Relaxed structures: amorphous Zn66Sn23Ga11 oxide

A learned potential made each cell by melting and quenching, and DFT then relaxed it at 0 K.

A cell of the glass, with its volume free (Ga4O54Sn10Zn28), relaxed in r2SCAN+rVV10:
96
Lattice="10.5997 0 0 0 10.5997 0 0 0 10.5997" pbc="T T T"
O 7.107 1.326 0.189
Sn 5.939 7.286 0.373
O 10.327 8.77 0.399
O 7.44 8.767 0.519
O 4.662 3.271 0.703
O 9.454 6.31 0.661
Zn 0.172 10.503 0.817
O 1.928 5.204 1.22
O 8.893 3.237 1.336
O 6.556 5.552 1.332
O 4.693 0.617 1.523
Zn 0.106 2.563 1.533
O 3.088 7.466 1.517
Zn 3.016 3.597 1.611
Zn 8.46 5.131 1.726
Sn 3.841 9.361 1.659
O 1.934 10.167 1.741
Sn 7.854 1.631 2.038
Zn 10.194 7.564 1.983
O 5.514 8.224 2.237
Zn 7.385 9.04 2.43
O 9.726 0.843 2.451
O 1.751 2.378 2.464
Zn 5.652 4.483 2.699
O 8.495 7.664 3.025
O 6.497 2.701 3.143
Sn 2.391 6.212 3.082
O 7.177 0.13 3.246
O 3.771 4.539 3.251
O 0.957 7.578 3.265
Sn 2.116 0.594 3.419
Zn 5.354 0.964 3.536
O 3.839 10.054 3.701
O 8.588 4.909 3.8
Zn 5.239 7.434 3.966
O 1.338 4.913 4.229
O 6.112 5.684 4.252
Zn 9.702 0.667 4.414
Zn 10.253 4.283 4.496
Zn 2.602 3.511 4.624
O 3.478 7.165 4.553
Zn 7.609 3.312 4.731
Sn 7.938 6.677 4.652
O 0.902 10.31 4.831
O 2.669 1.664 5.005
O 9.448 2.566 5.012
Zn 0.688 8.16 5.049
O 6.606 8.156 5.226
Zn 7.137 10.007 5.306
O 5.613 0.58 5.549
Zn 4.984 4.785 5.574
O 9.629 7.339 5.597
Zn 4.317 9.715 5.645
O 8.877 10.339 5.841
O 6.291 3.345 6.126
O 3.091 4.392 6.319
Ga 1.635 0.678 6.408
Zn 3.637 7.045 6.528
O 1.656 7.145 6.617
O 7.748 5.928 6.68
O 10.45 4.703 6.752
Zn 9.969 2.768 6.961
Ga 1.603 5.271 7.019
O 3.023 10.229 6.973
Zn 5.57 1.725 7.108
Ga 9.507 6.285 7.094
O 5.057 5.764 7.294
O 4.808 8.475 7.265
O 1.183 2.186 7.37
Zn 6.356 7.265 7.507
Zn 6.918 4.389 7.638
Ga 9.27 10.568 7.615
O 0.504 10.238 7.785
O 8.772 1.711 8.023
Zn 0.947 8.38 8.071
Zn 3.933 4.394 8.235
O 4.86 2.788 8.605
O 10.171 7.08 8.563
O 8.395 9.364 8.67
Sn 3.857 9.576 8.709
O 5.541 0.27 8.763
O 2.215 5.182 8.812
Zn 1.298 1.288 9.091
O 7.093 6.978 9.305
O 2.447 8.146 9.266
O 7.505 4.023 9.357
O 3.038 0.599 9.726
Zn 8.619 2.503 9.809
Zn 7.07 10.192 9.782
Sn 8.909 7.773 9.968
O 4.578 5.982 10.167
Sn 4.821 1.555 10.276
Zn 5.949 4.428 10.34
O 10.556 1.586 10.421
Sn 2.629 6.44 10.358
O 4.744 8.906 10.432

A cell of the glass, with its volume free (Ga6O58Sn10Zn29), relaxed in r2SCAN+rVV10:
103
Lattice="10.7307 0 0 0 10.7307 0 0 0 10.7307" pbc="T T T"
Ga 1.953 1.286 0.045
Zn 4.278 7.421 0.207
O 5.985 8.375 0.42
Zn 6.778 10.447 0.575
Zn 9.415 8.237 0.652
O 6.23 2.948 0.767
O 2.716 8.479 0.76
Zn 4.476 2.073 0.893
Zn 0.032 5.056 0.901
O 7.428 5.536 1.018
Zn 8.248 2.666 1.18
Zn 5.738 4.645 1.459
O 4.38 6 1.612
O 2.747 0.958 1.672
Zn 3.083 9.819 2.084
O 1.355 5.618 2.171
O 8.635 7.649 2.323
Zn 6.712 8.383 2.259
O 3.727 3.356 2.439
Ga 3.033 5.059 2.495
O 9.574 4.479 2.619
O 7.045 10.341 2.614
O 4.627 9.017 2.826
O 10.039 9.857 2.88
O 8.376 2.074 3.012
Sn 8.004 5.767 3.016
Zn 4.575 7.212 3.257
O 6.452 4.486 3.431
Zn 0.236 5.272 3.707
Sn 8.607 0.199 3.846
Sn 2.994 2.05 3.772
Zn 5.441 10.461 3.818
O 6.463 7.085 3.935
Ga 9.667 8.204 3.909
Zn 6.69 2.622 3.992
O 2.7 0.067 4.1
Zn 9.967 2.882 4.088
O 1.282 3.1 4.222
O 3.525 5.839 4.186
Zn 0.835 10.28 4.17
O 5.01 1.575 4.296
O 9.249 6.419 4.513
O 0.728 8.296 4.54
O 10.282 1 4.763
Zn 2.052 6.942 4.927
Zn 5.334 5.184 4.994
O 8.537 9.213 5.08
O 7.619 1.175 5.439
O 0.886 5.421 5.482
O 3.414 3.104 5.579
O 5.366 9.645 5.569
O 9.125 3.806 5.659
Zn 6.235 7.912 5.804
Zn 3.418 9.979 5.831
O 6.238 3.597 5.964
Ga 1.861 3.987 6.08
Zn 9.762 5.617 6.293
O 2.902 8.102 6.257
O 1.388 10.457 6.495
Zn 10.313 0.666 6.612
Zn 6.755 10.536 6.633
Sn 4.877 2.26 6.664
O 5.26 6.344 6.657
Sn 7.939 2.812 6.894
Zn 0.946 8.609 6.857
Zn 8.876 8.589 7.015
O 10.263 7.333 7.202
O 3.91 0.632 7.299
O 2.589 5.3 7.398
O 7.062 8.816 7.511
O 6.52 1.465 7.72
O 1.484 2.888 7.708
Zn 2.029 0.973 7.796
Sn 3.628 7.078 7.811
O 9.468 1.954 7.938
O 9.825 10.071 7.907
Zn 5.865 5.111 8.142
O 9.723 4.933 8.242
O 4.643 3.468 8.27
O 7.34 3.824 8.702
O 1.801 7.768 8.737
O 4.694 8.514 8.827
Zn 0.286 6.457 8.855
Sn 10.587 3.271 9.026
O 7.066 6.498 8.97
Sn 2.977 4.238 9.092
Zn 4.363 10.417 9.066
Ga 6.644 8.274 9.331
O 4.119 5.912 9.481
O 2.389 10.673 9.516
Zn 6.483 2.166 9.645
Sn 9.493 0.05 9.705
O 1.153 4.678 9.866
Sn 8.318 5.302 9.913
O 0.258 1.552 10.102
Ga 1.677 9.001 10.11
O 8.134 9.266 10.156
O 5.294 0.641 10.42
O 3.038 2.723 10.386
O 9.879 6.532 10.514
O 8.114 1.159 10.601
O 9.427 3.745 10.693
O 0.02 9.528 10.707

A cell of the glass, with its volume free (Ga4O55Sn10Zn29), relaxed in r2SCAN+rVV10:
98
Lattice="10.6968 0 0 0 10.6968 0 0 0 10.6968" pbc="T T T"
Sn 8.345 9.727 0.017
O 2.686 5.828 0.061
Sn 3.358 0.257 0.365
Zn 0.434 1.785 0.594
Zn 1.217 9.011 0.644
O 5.291 0.026 0.861
O 8.788 0.742 0.934
O 7.907 6.127 1.248
O 3.089 9.025 1.343
O 5.066 3.052 1.453
Ga 6.672 7.446 1.561
Zn 1.82 5.458 1.676
O 7.412 9.117 1.695
O 8.292 3.228 1.799
O 2.722 1.178 2.028
O 0.148 9.503 2.129
O 0 4.909 2.204
Ga 8.897 4.984 2.261
O 0.168 1.893 2.438
Ga 3.699 2.626 2.639
O 5.288 6.922 2.601
Zn 6.089 10.535 2.571
Zn 6.537 3.136 2.701
Sn 9 1.272 2.872
O 2.592 4.039 2.917
Zn 1.264 0.168 3.041
O 2.186 6.741 3.093
Sn 3.653 8.134 3.191
Zn 0.654 8.049 3.326
Zn 0.712 3.547 3.437
O 7.057 1.314 3.462
O 8.005 5.288 3.867
O 4.863 9.686 3.86
O 5.554 4.227 4.038
O 2.189 9.205 4.152
O 4.326 1.946 4.286
Sn 6.177 6.148 4.397
O 9.087 10.482 4.431
O 9.378 2.465 4.548
Zn 2.901 5.251 4.502
O 7.045 7.938 4.596
O 10.308 7.35 4.685
Zn 3.523 0.278 4.762
O 1.512 0.922 4.819
O 4.23 6.783 4.922
Zn 8.845 8.504 4.904
Zn 8.447 4.054 5.249
O 1.173 4.22 5.308
Zn 5.784 9.173 5.507
Sn 5.16 3.098 5.701
Sn 8.264 1.11 5.753
Zn 0.498 2.224 5.754
Zn 0.189 5.929 5.8
Zn 1.543 9.877 5.859
O 7.161 2.832 6.2
O 3.754 4.438 6.288
O 6.437 5.471 6.43
O 9.499 4.826 6.614
O 3.43 10.241 6.579
O 6.938 10.59 6.589
Zn 4.66 6.282 6.907
O 8.698 8.044 7.044
O 9.712 1.643 7.062
Zn 8.17 6.157 7.123
Zn 2.214 3.754 7.201
O 5.52 8.169 7.161
O 4.932 2.024 7.368
O 0.63 6.966 7.467
O 0.613 9.869 7.465
O 1.693 1.889 7.557
Zn 3.749 8.774 7.775
Zn 7.156 8.884 7.83
Zn 3.412 0.972 8.023
Zn 6.686 3.946 8.181
Zn 6.296 0.918 8.255
Zn 9.948 4.037 8.387
O 3.494 6.893 8.357
Sn 10.218 8.425 8.367
Sn 0.234 0.899 8.549
O 1.144 4.479 8.618
O 8.223 4.974 8.845
Sn 1.717 6.31 9.068
O 9.595 10.248 9.234
O 3.793 9.934 9.327
O 6.866 10.052 9.349
O 5.23 4.547 9.369
O 6.768 2.36 9.536
O 10.124 2.47 9.729
O 8.728 7.947 9.803
O 3.649 1.896 9.886
O 0.792 7.894 9.896
Zn 7.725 6.308 10.04
Zn 4.477 6.137 10.112
O 1.326 0.344 10.342
Ga 5.076 2.953 10.292
Zn 5.334 9.196 10.275
O 5.928 7.363 10.5
Zn 8.326 2.455 10.641

A cell of the glass, with its volume free (Ga6O58Sn10Zn29), relaxed in r2SCAN+rVV10:
103
Lattice="10.6017 0 0 0 10.6017 0 0 0 10.6017" pbc="T T T"
O 5.665 10.463 0.105
Zn 6.139 8 0.35
Sn 8.186 5.468 0.447
O 1.606 7.406 0.358
O 0.161 1.558 0.462
Ga 5.483 4.426 0.513
Zn 3.931 9.709 0.667
O 10.046 4.372 0.774
Zn 3.35 6.93 0.895
O 5.336 2.6 1.145
Ga 1.324 0.361 1.24
O 2.263 3.451 1.172
O 9.315 6.903 1.291
Zn 9.595 8.884 1.337
Sn 6.929 0.764 1.47
O 4.251 5.424 1.636
Ga 3.66 2.402 1.836
O 6.9 4.951 1.989
O 2.817 0.78 2.213
Zn 9.899 2.941 2.184
O 3.351 8.55 2.23
O 6.252 7.955 2.352
O 0.417 9.879 2.409
O 8.27 9.905 2.388
O 8.138 2.031 2.465
O 5.528 0.283 2.821
Zn 10.092 6.056 2.897
Zn 5.629 6.16 3.027
Zn 2.931 4.881 3.073
Zn 1.734 8.73 3.237
Zn 7.434 3.678 3.296
Zn 4.847 9.076 3.337
Ga 7.763 8.196 3.482
O 3.404 2.994 3.625
O 9.265 4.378 3.612
Zn 9.626 0.479 3.658
O 0.335 2.154 3.718
O 1.165 5.335 3.668
O 9.487 7.641 3.846
Zn 2.137 1.468 4.035
Zn 6.509 0.502 4.397
O 4.151 5.848 4.376
O 6.9 6.589 4.627
Sn 0.213 4.021 4.911
O 7.212 9.299 4.906
O 6.472 3.607 4.97
Zn 4.526 2.85 5.115
O 1.581 8.165 5.082
O 4.462 8.747 5.244
O 8.108 1.051 5.289
O 10.214 10.061 5.359
Zn 3.195 7.108 5.491
O 2.491 0.396 5.601
Zn 10.385 7.421 5.573
O 5.283 1.201 5.676
Zn 5.409 5.313 5.784
Zn 8.176 5.93 5.865
O 10.11 5.583 6.134
Zn 6.291 8.001 6.11
Ga 8.531 9.906 6.113
O 9.662 2.93 6.207
Sn 7.677 2.717 6.338
O 1.638 3.611 6.348
Sn 1.218 9.673 6.501
Sn 4.283 10.351 6.533
O 8.515 7.891 6.719
O 4.413 3.804 6.799
Zn 0.527 2.281 7.311
O 7.717 4.553 7.299
O 2.925 6.423 7.322
O 5.657 6.595 7.285
O 5.859 9.48 7.487
O 0.396 8.249 7.741
O 2.88 9.356 7.73
Sn 2.812 4.509 7.868
Zn 9.81 4.821 7.94
O 8.653 10.284 7.95
O 0.827 0.506 8.002
O 6.905 1.882 8.055
O 4.296 0.937 8.274
Zn 4.222 7.521 8.327
Zn 5.082 2.692 8.361
Zn 6.34 5.314 8.574
Sn 9.114 8.203 8.633
Ga 2.565 0.737 8.813
O 2.254 2.604 8.891
O 10.026 3.015 8.873
Sn 6.776 10.454 8.958
O 1.242 4.997 9.134
O 4.594 4.335 9.326
O 9.257 6.229 9.279
Zn 8.251 2.578 9.429
Zn 1.522 8.566 9.437
Zn 9.947 0.435 9.506
O 7.469 8.669 9.694
O 10.195 9.184 10.107
O 7.242 3.922 10.163
O 4.306 8.051 10.153
O 8.047 0.852 10.318
Sn 0.942 3.331 10.299
O 2.279 10.321 10.341
O 6.407 6.182 10.364
Zn 0.296 6.208 10.502

A cell of the glass, with its volume free (Ga4O55Sn10Zn29), relaxed in r2SCAN+rVV10:
98
Lattice="10.6228 0 0 0 10.6228 0 0 0 10.6228" pbc="T T T"
Zn 6.877 8.042 0.156
O 3.517 8.29 0.23
Zn 8.332 10.489 0.416
O 3.958 0.668 0.611
O 5.649 6.632 0.554
O 7.104 1.562 0.664
Zn 10.474 8.148 0.67
O 2.922 5.717 0.768
O 1.711 3.061 0.971
O 7.053 4.215 1.031
O 9.723 1.389 1.078
O 1.423 9.678 1.118
Zn 5.724 0.279 1.399
Ga 3.133 2.04 1.553
O 6.926 9.395 1.571
Zn 2.352 7.572 1.694
Sn 8.309 2.843 1.751
O 9.787 4.188 1.754
Ga 6.535 5.733 1.893
O 9.489 9.483 2.127
O 4.423 3.142 2.176
O 0.481 7.055 2.237
Sn 0.324 0.205 2.404
Zn 3.603 4.879 2.427
O 7.931 6.881 2.411
Zn 0.719 3.479 2.681
Zn 9.581 5.849 2.776
O 2.213 1.135 2.957
O 5.112 0.549 3.211
O 5.268 5.578 3.217
O 3.176 8.26 3.326
Sn 7.966 8.817 3.279
Zn 3.356 10.203 3.325
O 1.968 4.669 3.488
O 10.413 1.846 3.621
Zn 5.474 2.553 3.622
O 7.462 2.883 3.572
Zn 4.85 7.302 3.854
Zn 0.586 7.9 3.941
O 0.858 9.908 4.176
O 7.812 0.049 4.298
O 6.244 8.589 4.352
O 9.207 5.228 4.65
Zn 8.749 1.633 4.684
O 9.35 8.201 4.674
Zn 1.261 1.322 4.89
Sn 5.88 10.601 5.006
Zn 7.611 4.147 5.145
Zn 2.498 4.179 5.147
Zn 2.912 8.477 5.41
O 3.837 10.198 5.355
O 5.553 1.975 5.523
O 4.371 7.301 5.775
Zn 9.026 6.759 5.896
Zn 10.574 9.484 5.861
O 1.123 3.087 6.024
O 1.278 7.73 5.993
Zn 10.202 4.264 6.09
O 8.829 2.828 6.152
O 3.883 4.35 6.282
Zn 6.006 7.999 6.482
O 1.283 0.437 6.664
O 6.517 4.448 6.678
O 6.373 9.899 6.813
Zn 3.233 0.146 7.077
Zn 3.889 6.045 7.072
O 7.556 7.055 7.069
Sn 5.066 3.053 7.234
O 10.203 5.839 7.327
O 9.946 8.85 7.546
O 3.344 2.043 7.709
Sn 1.291 2.169 7.852
Zn 8.34 2.356 7.956
Sn 0.882 7.27 8.02
O 9.942 1.325 8.397
O 6.361 1.793 8.369
Sn 6.851 5.564 8.371
O 5.254 6.89 8.376
O 2.597 6.21 8.531
Zn 8.318 8.383 8.526
Ga 5.926 10.579 8.473
O 4.152 10.09 8.628
O 1.574 9.023 8.789
Ga 0.026 10.215 8.78
O 8.142 4.033 9.012
O 5.25 4.265 9.041
O 0.66 3.656 9.102
Zn 9.55 5.324 9.33
O 1.483 0.862 9.539
O 7.036 9.591 9.512
O 7.989 6.732 9.656
O 0.301 6.564 9.943
Sn 4.072 6.59 9.972
Zn 6.384 3.087 10.135
O 9.61 9.381 10.071
Sn 2.794 10.01 10.156
Zn 1.538 4.881 10.34
Zn 0.286 2.244 10.46

A cell of the glass, with its volume free (Ga4O54Sn10Zn28), relaxed in r2SCAN+rVV10:
96
Lattice="10.53 0 0 0 10.53 0 0 0 10.53" pbc="T T T"
O 7.819 0.215 0.022
O 9.893 2.004 0.183
O 8.819 7.51 0.309
O 4.999 0.067 0.434
O 3.663 7.309 0.372
Ga 10.501 8.114 0.703
Ga 7.055 7.221 0.821
O 2.676 1.457 0.95
O 0.545 9.87 1.021
Sn 6.373 1.279 1.188
O 1.236 3.58 1.236
Sn 9.399 0.356 1.318
Zn 6.716 4.302 1.252
O 8.682 4.504 1.418
Zn 1.264 5.453 1.46
O 5.824 8.442 1.558
Sn 3.308 3.265 1.698
O 5.349 2.922 1.937
Zn 4.46 6.418 1.956
Sn 9.918 3.165 2.065
O 0.664 7.112 2.064
O 8.125 1.81 2.268
O 6.384 5.97 2.316
Zn 1.795 0.306 2.351
O 3.066 5.151 2.441
O 8.615 9.579 2.57
O 0.149 1.439 2.868
O 5.961 0.512 3.1
Sn 5.032 9.26 3.192
Zn 1.961 7.537 3.404
O 3.86 7.668 3.397
O 3.418 10.505 3.646
O 2.924 2.778 3.724
O 0.049 4.199 3.676
Zn 7.781 0.5 3.78
Zn 9.78 8.911 3.911
O 1.119 9.311 3.873
Zn 6.791 5.409 4.108
Zn 4.495 1.669 4.289
Zn 3.039 4.753 4.48
Zn 0.981 2.662 4.553
O 6.196 8.624 4.665
O 4.958 5.343 4.899
O 1.523 6.227 4.881
O 9.03 7.441 4.89
Sn 10.039 5.615 5.125
O 8.169 4.737 5.224
O 8.641 10.258 5.267
O 5.945 2.33 5.41
Zn 4.98 7.19 5.445
Sn 2.24 9.997 5.375
O 1.046 1.212 5.928
O 3.555 8.419 6.046
Sn 7.658 8.605 6.095
Zn 5.229 3.915 6.204
O 3.629 0.609 6.288
O 0.105 3.936 6.295
O 3.195 3.719 6.358
Zn 2.012 7.246 6.487
Zn 9.801 0.432 6.715
Zn 6.705 1.209 6.679
Zn 8.647 3.568 6.691
O 6.569 7.083 6.793
O 1.102 9.078 6.835
O 10.165 6.366 7.087
Sn 2.576 2.049 7.294
Zn 4.563 9.6 7.297
O 6.42 9.972 7.272
O 8.454 1.772 7.429
O 8.862 9.277 7.709
O 5.395 4.63 8.039
O 2.225 6.112 8.007
Zn 10.185 7.995 7.988
Sn 0.43 4.851 8.156
Zn 3.412 4.683 8.322
O 4.368 1.979 8.469
Zn 6.41 6.33 8.524
O 1.755 3.427 8.64
O 9.073 4.205 8.65
Zn 1.762 9.568 8.688
O 1.734 0.913 8.767
O 3.687 9.403 9
Zn 7.434 9.589 9.051
Zn 8.536 2.4 9.341
Ga 5.269 3.332 9.39
O 0.78 8.193 9.537
O 6.323 8.095 9.597
Zn 3.605 0.786 9.847
Zn 2.214 6.845 9.823
O 0.496 5.639 10.059
Zn 1.244 2.26 10.194
O 6.769 2.681 10.21
Zn 8.987 5.483 10.274
O 6.925 5.639 10.256
O 3.91 4.094 10.394
Ga 4.774 8.742 10.421
